Relaxed structures from a DFT study of the aqueous cleavage of the Si-N bond of Si(NH2)2-NH in the ring Si(NH2)2NH(SiH2NH)2 (a cluster model of silicon nitride) by HF; 3 further explicit waters

They can include metastable forms and fragments. Learned potentials proposed many of the starting structures.

The reactants' complex (1 F, 18 H, 5 N, 3 O and 3 Si atoms, singlet), relaxed in B3LYP-D4 in a continuum of water:
30
pbc="F F F"
N 2.296 1.902 -0.226
Si 0.782 1.232 0.12
N 1.2 0.012 1.425
N 0.104 0.364 -1.171
Si -1.562 0.167 -1.576
N -2.461 0.699 -0.185
Si -2.139 2.114 0.765
N -0.417 2.273 0.758
F 2.286 -2.111 0.287
O 2.273 -1.444 -2.223
O -0.074 -3.204 0.331
O -1.386 -1.313 1.86
H 2.414 2.56 -0.993
H 2.997 2.046 0.498
H 1.734 -0.814 1.021
H 1.741 0.4 2.205
H 0.769 -0.229 -1.688
H -1.917 0.941 -2.796
H -1.876 -1.258 -1.842
H -3.438 0.393 -0.171
H -2.703 1.905 2.123
H -2.751 3.355 0.221
H -0.056 3.124 1.193
H 0.846 -2.816 0.291
H 2.316 -1.751 -1.274
H 1.968 -2.214 -2.724
H -0.991 -2.035 1.31
H -0.408 -3.151 -0.577
H -1.873 -0.757 1.22
H 0.325 -0.389 1.818

The products' complex (1 F, 18 H, 5 N, 3 O and 3 Si atoms, singlet), relaxed in B3LYP-D4 in a continuum of water:
30
pbc="F F F"
N 0.337 2.471 0.321
Si 0.316 0.755 1.363
N 0.551 1.693 2.785
N 1.589 0.143 0.337
Si 2.274 -1.43 0.31
N 1.133 -2.638 -0.196
Si -0.308 -2.49 -1.117
N -1.678 -2.078 -0.112
F 0.307 -0.703 2.275
O -1.25 0.517 0.787
O -2.517 1.582 -1.336
O -0.087 1.686 -2.616
H 0.259 2.296 -0.692
H 1.189 3.02 0.465
H 0.645 1.259 3.698
H 0.669 2.699 2.819
H 1.957 0.758 -0.386
H 2.838 -1.888 1.605
H 3.411 -1.342 -0.652
H 1.366 -3.593 0.083
H -0.204 -1.395 -2.111
H -0.511 -3.78 -1.829
H -2.563 -1.965 -0.613
H -1.011 1.604 -2.275
H -1.436 -0.442 0.577
H -0.449 3.076 0.575
H -2.089 1.206 -0.52
H -3.148 0.906 -1.625
H -1.844 -2.708 0.676
H 0.257 0.78 -2.597

An intermediate (1 F, 18 H, 5 N, 3 O and 3 Si atoms, singlet), relaxed in B3LYP-D4 in a continuum of water:
30
pbc="F F F"
N -0.198 -0.263 -2.037
Si 0.407 0.697 -0.397
N 2.025 0.158 -0.757
N -0.724 -0.251 0.582
Si -1.646 0.601 1.791
N -1.999 2.218 1.28
Si -1.149 3.208 0.132
N -0.287 2.197 -0.968
F 0.957 1.469 1.055
O 0.42 -3.147 -1.833
O 2.329 -2.542 0.041
O 0.566 -2.234 2.166
H 0.255 0.088 -2.888
H 0.146 -1.503 1.639
H 2.774 0.654 -0.276
H 2.278 -1.582 -0.216
H -1.308 -0.91 0.065
H -0.926 0.596 3.092
H -2.914 -0.148 1.999
H -2.644 2.725 1.891
H -0.257 4.167 0.839
H -2.121 4.024 -0.645
H -0.655 2.215 -1.918
H -0.3 -3.618 -1.389
H 0.971 -1.792 2.928
H 1.115 -3.028 -1.136
H -0.008 -1.282 -2.001
H 1.805 -2.567 0.874
H 2.293 0.006 -1.728
H -1.205 -0.156 -2.187

An intermediate (1 F, 18 H, 5 N, 3 O and 3 Si atoms, singlet), relaxed in B3LYP-D4 in a continuum of water:
30
pbc="F F F"
N 0.935 0.248 -1.334
Si 1.168 0.322 0.622
N 2.69 -0.418 0.418
N -0.377 -0.695 0.839
Si -1.85 0.308 1.206
N -1.47 1.599 2.263
Si -0.193 2.727 1.914
N 0.711 2.002 0.635
F 1.351 0.304 2.326
O -1.01 -2.214 -1.208
O -1.751 -0.256 -2.778
O 1.315 -2.573 -2.28
H 1.542 0.934 -1.794
H 0.393 -2.553 -1.852
H 3.112 -0.67 -0.47
H 3.298 -0.605 1.209
H -0.633 -1.362 -0.009
H -2.841 -0.59 1.829
H -2.286 0.77 -0.125
H -1.87 1.572 3.203
H 0.55 2.996 3.168
H -0.695 4.026 1.396
H 0.709 2.516 -0.244
H -0.211 -1.327 1.631
H -1.601 -2.949 -0.995
H -1.558 -1.049 -2.18
H 1.195 -0.676 -1.722
H -2.492 0.201 -2.353
H 1.885 -3.019 -1.637
H -0.018 0.429 -1.678

An intermediate (1 F, 18 H, 5 N, 3 O and 3 Si atoms, singlet), relaxed in B3LYP-D4 in a continuum of water:
30
pbc="F F F"
N 0.707 0.804 -1.374
Si 0.912 0.485 0.341
N 1.372 -1.126 0.853
N -1.047 -0.186 0.368
Si -2.346 1.044 0.446
N -2.185 1.76 1.99
Si -0.64 2.096 2.697
N 0.538 1.744 1.497
F 2.556 0.975 0.233
O 1.216 -2.911 -1.329
O 1.992 -0.951 -3.13
O -1.351 -2.102 -1.853
H 1.543 -0.326 -2.488
H 1.605 -2.369 -2.052
H 2.328 -1.199 1.199
H 0.76 -1.634 1.489
H -1.159 -0.815 -0.452
H -3.675 0.406 0.322
H -2.107 1.941 -0.705
H -3.012 1.788 2.587
H -0.512 1.291 3.945
H -0.476 3.521 3.085
H 1.33 2.385 1.565
H -1.167 -0.808 1.176
H 1.305 -2.312 -0.537
H -1.985 -2.796 -1.619
H -0.231 0.896 -1.758
H 2.927 -0.698 -3.112
H -0.458 -2.501 -1.687
H 1.257 1.599 -1.699

An intermediate (1 F, 18 H, 5 N, 3 O and 3 Si atoms, singlet), relaxed in B3LYP-D4 in a continuum of water:
30
pbc="F F F"
N 1.027 -1.451 0.221
Si 0.372 -0.383 -1.005
N 1.005 1.246 -1.171
N -0.993 -0.914 -1.961
Si -2.658 -0.541 -2.154
N -3.334 -0.464 -0.56
Si -2.366 -0.58 0.844
N -0.885 0.354 0.47
F 1.509 -0.97 -2.153
O 2.843 -0.206 1.955
O 0.552 0.856 3.017
O 3.256 1.988 0.316
H 1.534 -2.25 -0.156
H 2.257 -0.682 1.303
H 1.429 1.42 -2.082
H 0.401 2.034 -0.947
H -0.662 -1.515 -2.718
H -2.93 0.754 -2.839
H -3.265 -1.608 -2.992
H -4.291 -0.129 -0.45
H -3.078 0.013 1.998
H -1.891 -1.938 1.186
H -1.181 1.3 0.201
H 0.408 -1.786 0.957
H 3.145 0.58 1.444
H 2.46 1.697 -0.218
H 1.424 0.468 2.749
H 0.222 0.272 3.715
H -0.313 0.499 1.325
H 4.003 1.937 -0.299
